Relaxed point defects in Er4Zr3O12 (P-1)

Each is one defect in a periodic cell, named by the atoms that it adds and removes. Nearby atoms may have rearranged, and its site needn't be the most stable one. Unless it was free, the lattice is the bulk crystal's, which may come from another functional.

Sb in place of one Zr atom (Er16O48SbZr11, charge +1), loosely relaxed in r2SCAN:
76
Lattice="7.3194 -6.2343 0.0047 7.2576 1.2885 -6.2786 10.5214 4.9459 6.2742" pbc="T T T"
O 14.003 -3.18 -5.562
Er 11.691 -3.235 -5.437
O 10.12 -1.551 -5.166
O 7.556 0.431 -4.437
Zr 8.298 -1.615 -4.224
Zr 14.595 -1.599 -4.214
Er 11.383 -0.052 -3.84
O 11.348 -4.344 -3.583
O 12.489 -1.947 -3.646
O 10.315 1.894 -3.559
O 8.361 -3.037 -2.681
O 14.652 -3.003 -2.667
O 9.471 -0.614 -2.736
O 15.766 -0.613 -2.731
O 13.608 3.231 -2.664
Er 9.485 -4.892 -2.444
Er 14.69 1.339 -2.445
Er 8.433 1.359 -2.45
Zr 12.559 -3.34 -2.072
Zr 11.509 2.891 -2.06
O 6.003 0.913 -1.959
O 12.268 0.913 -1.941
O 18.55 0.915 -1.936
O 10.725 -3.435 -1.127
O 9.678 2.827 -1.125
O 15.95 2.832 -1.117
Er 14.383 4.522 -0.867
Er 9.16 -1.701 -0.845
Er 15.431 -1.699 -0.841
O 6.902 -1.891 -0.675
O 13.167 -1.865 -0.719
O 19.445 -1.86 -0.705
O 8.241 0.497 -0.387
O 14.521 0.503 -0.376
O 20.814 0.484 -0.363
O 1.877 0.5 -0.313
Sb 7.323 -6.231 0.006
Zr 6.275 0.007 -0.001
Zr 12.55 0.001 -0.001
Zr 18.826 -0.003 0.001
O 23.225 -0.496 0.31
O 4.287 -0.483 0.36
O 10.58 -0.501 0.375
O 16.86 -0.495 0.385
O 5.654 1.862 0.704
O 11.933 1.867 0.716
O 18.197 1.894 0.675
Er 9.669 1.7 0.839
Er 15.94 1.701 0.846
Er 10.714 -4.52 0.867
O 9.15 -2.829 1.116
O 15.422 -2.825 1.124
O 14.378 3.437 1.127
O 6.55 -0.915 1.935
O 12.831 -0.914 1.941
O 19.098 -0.912 1.959
Zr 13.592 -2.891 2.059
Zr 12.542 3.341 2.069
Er 16.667 -1.355 2.446
Er 10.41 -1.339 2.443
Er 15.616 4.896 2.443
O 11.492 -3.23 2.664
O 9.333 0.614 2.729
O 15.628 0.616 2.737
O 10.448 3.005 2.665
O 16.738 3.039 2.683
O 14.786 -1.892 3.559
O 12.61 1.949 3.645
O 13.752 4.345 3.583
Er 13.714 0.054 3.838
Zr 10.505 1.598 4.212
Zr 16.804 1.615 4.226
O 17.542 -0.434 4.435
O 14.979 1.553 5.165
Er 13.409 3.234 5.438
O 11.093 3.186 5.555

Sb in place of one Zr atom (Er16O48SbZr11, charge -1), loosely relaxed in r2SCAN:
76
Lattice="7.3194 -6.2343 0.0047 7.2576 1.2885 -6.2786 10.5214 4.9459 6.2742" pbc="T T T"
Er 11.657 -3.22 -5.429
O 10.085 -1.523 -5.157
O 7.555 0.387 -4.354
Sb 14.65 -1.531 -4.234
Zr 8.277 -1.612 -4.146
Er 11.397 -0.044 -3.843
O 11.348 -4.371 -3.57
O 12.358 -1.969 -3.581
O 10.322 1.91 -3.551
O 9.507 -0.604 -2.702
O 15.807 -0.581 -2.704
O 8.377 -3.026 -2.608
O 14.643 -3.031 -2.611
O 13.625 3.236 -2.644
Er 9.482 -4.901 -2.431
Er 8.428 1.352 -2.446
Er 14.721 1.366 -2.419
Zr 12.554 -3.334 -2.067
Zr 11.519 2.894 -2.039
O 5.989 0.91 -1.948
O 12.273 0.92 -1.928
O 18.555 0.929 -1.931
O 10.721 -3.41 -1.128
O 15.976 2.832 -1.102
O 9.692 2.854 -1.116
Er 9.182 -1.691 -0.834
Er 15.419 -1.705 -0.847
Er 14.4 4.537 -0.83
O 6.933 -1.8 -0.722
O 13.166 -1.82 -0.732
O 19.463 -1.849 -0.704
O 8.255 0.535 -0.384
O 20.808 0.501 -0.39
O 1.954 0.527 -0.334
O 14.532 0.522 -0.341
Zr 6.283 0.026 0.006
Zr 12.564 0.02 -0.011
Zr 18.832 0.011 0.003
O 6.504 -4.344 0.201
O 23.137 -0.554 0.415
O 4.309 -0.499 0.359
O 10.595 -0.453 0.384
O 16.865 -0.495 0.368
O 5.639 1.927 0.669
O 11.927 1.9 0.665
O 18.218 1.873 0.731
Er 9.676 1.71 0.833
Er 10.73 -4.518 0.853
Er 15.97 1.715 0.901
O 9.302 -2.786 1.131
O 15.41 -2.828 1.113
O 14.378 3.379 1.125
O 12.836 -0.918 1.942
O 19.143 -0.908 1.905
O 6.522 -0.694 1.972
Zr 12.548 3.349 2.048
Zr 13.598 -2.899 2.083
Er 10.458 -1.321 2.439
Er 16.684 -1.343 2.426
Er 15.637 4.869 2.47
O 10.45 3.008 2.631
O 11.526 -3.219 2.709
O 9.337 0.617 2.714
O 16.738 2.999 2.716
O 15.64 0.595 2.768
O 14.808 -1.899 3.57
O 12.608 1.922 3.569
O 13.73 4.323 3.564
Er 13.732 0.067 3.834
O 17.656 -0.476 4.236
Zr 10.525 1.611 4.195
Zr 16.826 1.503 4.391
O 14.892 1.584 5.128
Er 13.39 3.247 5.438
O 11.128 3.11 5.489
Zr 17.819 -1.297 6.234

Sb in place of one Zr atom (Er16O48SbZr11, atomic moments summing to 0.9 μB), loosely relaxed in r2SCAN:
76
Lattice="7.3194 -6.2343 0.0047 7.2576 1.2885 -6.2786 10.5214 4.9459 6.2742" pbc="T T T"
O 13.946 -3.07 -5.583
Er 11.69 -3.232 -5.42
O 10.133 -1.535 -5.158
O 7.554 0.372 -4.348
Zr 8.309 -1.603 -4.211
Sb 14.587 -1.629 -4.211
Er 11.402 -0.038 -3.838
O 11.35 -4.331 -3.551
O 12.463 -1.937 -3.574
O 10.318 1.901 -3.561
O 8.376 -3.008 -2.668
O 14.677 -3.018 -2.705
O 9.51 -0.611 -2.712
O 15.788 -0.597 -2.713
O 13.613 3.239 -2.674
Er 8.443 1.337 -2.451
Er 9.471 -4.887 -2.44
Er 14.708 1.359 -2.439
Zr 11.514 2.902 -2.058
Zr 12.549 -3.348 -2.024
O 6.008 0.933 -1.957
O 12.266 0.93 -1.928
O 18.553 0.917 -1.941
O 10.712 -3.39 -1.116
O 9.688 2.841 -1.122
O 15.967 2.847 -1.123
O 6.89 -1.818 -0.76
Er 9.147 -1.695 -0.845
Er 15.444 -1.692 -0.838
Er 14.394 4.544 -0.847
O 19.457 -1.861 -0.699
O 13.199 -1.844 -0.724
O 1.969 0.508 -0.378
O 8.255 0.514 -0.381
O 14.523 0.516 -0.371
O 20.8 0.508 -0.376
Zr 6.28 0.018 -0.002
Zr 12.555 0.009 -0.005
Zr 18.831 0.006 0.002
O 4.305 -0.486 0.366
O 10.587 -0.509 0.379
O 16.862 -0.494 0.377
O 23.138 -0.494 0.381
O 5.633 1.921 0.638
O 11.927 1.867 0.712
O 18.209 1.874 0.699
Er 10.717 -4.54 0.847
Er 9.674 1.708 0.843
Er 15.949 1.715 0.844
O 9.159 -2.853 1.14
O 15.424 -2.829 1.122
O 14.377 3.41 1.114
O 12.835 -0.916 1.937
O 19.111 -0.906 1.938
O 6.519 -0.773 1.946
Zr 13.594 -2.889 2.058
Zr 12.553 3.35 2.055
Er 10.422 -1.332 2.445
Er 16.677 -1.333 2.447
Er 15.635 4.903 2.441
O 11.504 -3.225 2.67
O 9.34 0.616 2.718
O 15.602 0.619 2.714
O 10.454 3.02 2.665
O 16.728 3.015 2.657
O 14.797 -1.889 3.56
O 12.627 1.941 3.603
O 13.752 4.341 3.556
Er 13.725 0.061 3.834
Zr 10.534 1.609 4.209
Zr 16.8 1.612 4.217
O 17.56 -0.371 4.34
O 14.973 1.547 5.157
Er 13.415 3.247 5.427
O 11.153 3.092 5.558
Zr 10.531 4.938 6.266

Sb in place of one Zr atom (Er16O48SbZr11, charge +1), loosely relaxed in HSE06:
76
Lattice="7.3194 -6.2343 0.0047 7.2576 1.2885 -6.2786 10.5214 4.9459 6.2742" pbc="T T T"
O 13.98 -2.986 -5.492
Er 11.681 -3.23 -5.442
O 10.139 -1.541 -5.148
O 7.553 0.374 -4.345
Zr 8.291 -1.616 -4.228
Sb 14.568 -1.65 -4.146
Er 11.359 -0.066 -3.828
O 12.591 -1.9 -3.576
O 10.322 1.882 -3.552
O 11.365 -4.285 -3.536
O 8.365 -3.016 -2.694
O 14.681 -3.036 -2.729
O 15.685 -0.659 -2.75
O 9.497 -0.625 -2.717
O 13.596 3.219 -2.68
Er 9.461 -4.888 -2.443
Er 8.458 1.322 -2.445
Er 14.692 1.352 -2.433
Zr 11.51 2.9 -2.068
Zr 12.528 -3.358 -2.011
O 12.288 0.92 -1.953
O 5.994 0.948 -1.934
O 18.525 0.914 -1.941
O 10.713 -3.393 -1.084
O 9.689 2.822 -1.118
O 15.947 2.833 -1.132
O 6.864 -1.793 -0.861
Er 9.118 -1.699 -0.852
Er 15.447 -1.706 -0.802
Er 14.386 4.553 -0.85
O 13.202 -1.881 -0.707
O 19.448 -1.852 -0.729
O 1.968 0.506 -0.377
O 8.242 0.495 -0.373
O 14.515 0.492 -0.39
O 20.786 0.509 -0.377
Zr 0.02 0 0.005
Zr 6.274 -0.008 -0.047
Zr 12.549 -0.008 -0.004
Zr 18.826 0 0.001
O 4.313 -0.493 0.403
O 10.584 -0.539 0.374
O 16.861 -0.501 0.38
O 23.142 -0.44 0.387
O 5.655 1.846 0.708
O 11.93 1.841 0.721
O 18.202 1.872 0.679
Er 15.937 1.708 0.828
Er 10.723 -4.569 0.859
Er 9.666 1.697 0.852
O 15.414 -2.836 1.13
O 14.361 3.432 1.111
O 9.021 -2.839 1.166
O 6.63 -1.068 1.849
O 12.819 -0.928 1.929
O 19.102 -0.928 1.939
Zr 13.586 -2.897 2.062
Zr 12.549 3.334 2.069
Er 10.411 -1.329 2.445
Er 15.618 4.905 2.431
Er 16.668 -1.344 2.456
O 16.721 3.021 2.604
O 11.477 -3.233 2.651
O 9.326 0.593 2.728
O 15.596 0.612 2.7
O 10.449 3.002 2.666
O 14.774 -1.896 3.553
O 12.612 1.944 3.629
O 13.745 4.349 3.557
Er 13.718 0.057 3.828
Zr 10.518 1.607 4.215
Zr 16.778 1.627 4.162
O 17.544 -0.344 4.375
O 14.982 1.54 5.151
Er 13.412 3.249 5.428
O 11.134 3.115 5.566

Sb in place of one Zr atom (Er16O48SbZr11, atomic moments summing to 0.9 μB), loosely relaxed in HSE06:
76
Lattice="7.3194 -6.2343 0.0047 7.2576 1.2885 -6.2786 10.5214 4.9459 6.2742" pbc="T T T"
O 13.953 -3.084 -5.557
Er 11.687 -3.236 -5.421
O 10.129 -1.529 -5.156
O 7.56 0.366 -4.352
Zr 8.31 -1.607 -4.205
Sb 14.594 -1.634 -4.202
Er 11.403 -0.035 -3.838
O 12.47 -1.938 -3.581
O 10.324 1.9 -3.56
O 11.359 -4.331 -3.549
O 8.374 -3.009 -2.662
O 14.676 -3.017 -2.708
O 9.505 -0.612 -2.716
O 15.777 -0.6 -2.717
O 13.607 3.238 -2.669
Er 9.476 -4.887 -2.442
Er 8.449 1.333 -2.448
Er 14.709 1.36 -2.447
Zr 11.512 2.908 -2.07
Zr 12.542 -3.341 -2.03
O 6.005 0.948 -1.951
O 12.261 0.939 -1.919
O 18.549 0.928 -1.933
O 10.716 -3.393 -1.115
O 9.694 2.837 -1.122
O 15.971 2.841 -1.124
O 6.886 -1.808 -0.778
Er 9.146 -1.688 -0.846
Er 15.445 -1.689 -0.834
Er 14.394 4.545 -0.848
O 19.452 -1.852 -0.714
O 13.198 -1.838 -0.74
O 1.965 0.507 -0.381
O 8.251 0.511 -0.381
O 14.519 0.515 -0.375
O 20.795 0.505 -0.376
Zr 6.28 0.019 0.002
Zr 12.556 0.006 -0.006
Zr 18.832 0.006 0.004
O 4.309 -0.485 0.365
O 10.591 -0.509 0.381
O 16.866 -0.492 0.38
O 23.143 -0.491 0.384
O 5.639 1.914 0.654
O 11.93 1.855 0.726
O 18.215 1.864 0.715
Er 10.724 -4.545 0.845
Er 9.67 1.707 0.844
Er 15.951 1.715 0.842
O 9.151 -2.852 1.141
O 15.416 -2.823 1.121
O 14.368 3.416 1.114
O 12.838 -0.925 1.931
O 19.114 -0.918 1.934
O 6.521 -0.779 1.938
Zr 13.594 -2.895 2.066
Zr 12.553 3.341 2.065
Er 10.419 -1.33 2.448
Er 16.672 -1.336 2.448
Er 15.632 4.901 2.444
O 16.732 3.018 2.647
O 11.505 -3.222 2.663
O 9.348 0.616 2.72
O 15.61 0.62 2.715
O 10.458 3.02 2.66
O 14.79 -1.89 3.559
O 12.624 1.938 3.611
O 13.744 4.339 3.555
Er 13.73 0.058 3.835
Zr 10.53 1.615 4.202
Zr 16.797 1.626 4.203
O 17.555 -0.356 4.349
O 14.982 1.542 5.158
Er 13.413 3.249 5.429
O 11.15 3.098 5.544
Zr 10.532 4.933 6.265

Sb in place of one Zr atom (Er16O48SbZr11, charge -1), loosely relaxed in HSE06:
76
Lattice="7.3194 -6.2343 0.0047 7.2576 1.2885 -6.2786 10.5214 4.9459 6.2742" pbc="T T T"
Er 11.658 -3.224 -5.431
O 10.08 -1.518 -5.156
O 7.558 0.379 -4.362
Sb 14.661 -1.529 -4.226
Zr 8.279 -1.619 -4.139
Er 11.395 -0.043 -3.842
O 11.356 -4.371 -3.567
O 12.357 -1.971 -3.583
O 10.326 1.912 -3.55
O 9.499 -0.606 -2.705
O 15.795 -0.583 -2.709
O 8.374 -3.027 -2.603
O 14.642 -3.029 -2.611
O 13.619 3.238 -2.64
Er 9.485 -4.899 -2.432
Er 8.431 1.347 -2.445
Er 14.721 1.374 -2.423
Zr 12.548 -3.328 -2.071
Zr 11.518 2.9 -2.05
O 5.984 0.923 -1.942
O 12.268 0.93 -1.921
O 18.55 0.938 -1.921
O 10.725 -3.413 -1.125
O 9.698 2.848 -1.118
O 15.985 2.827 -1.104
Er 9.176 -1.688 -0.836
Er 15.418 -1.705 -0.839
Er 14.398 4.537 -0.828
O 6.926 -1.791 -0.737
O 13.164 -1.812 -0.745
O 19.457 -1.842 -0.718
O 8.251 0.535 -0.382
O 20.802 0.499 -0.39
O 1.95 0.523 -0.338
O 14.529 0.518 -0.348
Zr 6.283 0.026 0.009
Zr 12.565 0.02 -0.012
Zr 18.834 0.01 0.007
O 6.503 -4.357 0.203
O 23.142 -0.558 0.415
O 4.314 -0.499 0.362
O 10.598 -0.453 0.382
O 16.871 -0.494 0.371
O 5.644 1.921 0.686
O 11.931 1.89 0.679
O 18.221 1.861 0.748
Er 10.734 -4.524 0.848
Er 9.677 1.707 0.833
Er 15.969 1.713 0.901
O 9.3 -2.782 1.133
O 15.404 -2.824 1.116
O 14.372 3.383 1.127
O 12.839 -0.926 1.935
O 19.147 -0.923 1.901
O 6.526 -0.698 1.968
Zr 13.599 -2.901 2.091
Zr 12.551 3.339 2.057
Er 10.459 -1.316 2.439
Er 16.678 -1.342 2.429
Er 15.634 4.868 2.472
O 10.454 3.01 2.626
O 11.527 -3.217 2.701
O 9.344 0.617 2.717
O 16.743 2.999 2.71
O 15.648 0.598 2.773
O 14.801 -1.899 3.571
O 12.606 1.92 3.578
O 13.723 4.323 3.563
Er 13.736 0.066 3.834
O 17.652 -0.462 4.236
Zr 10.526 1.617 4.186
Zr 16.826 1.515 4.385
O 14.9 1.579 5.129
Er 13.393 3.249 5.44
O 11.13 3.114 5.476
Zr 17.816 -1.298 6.227
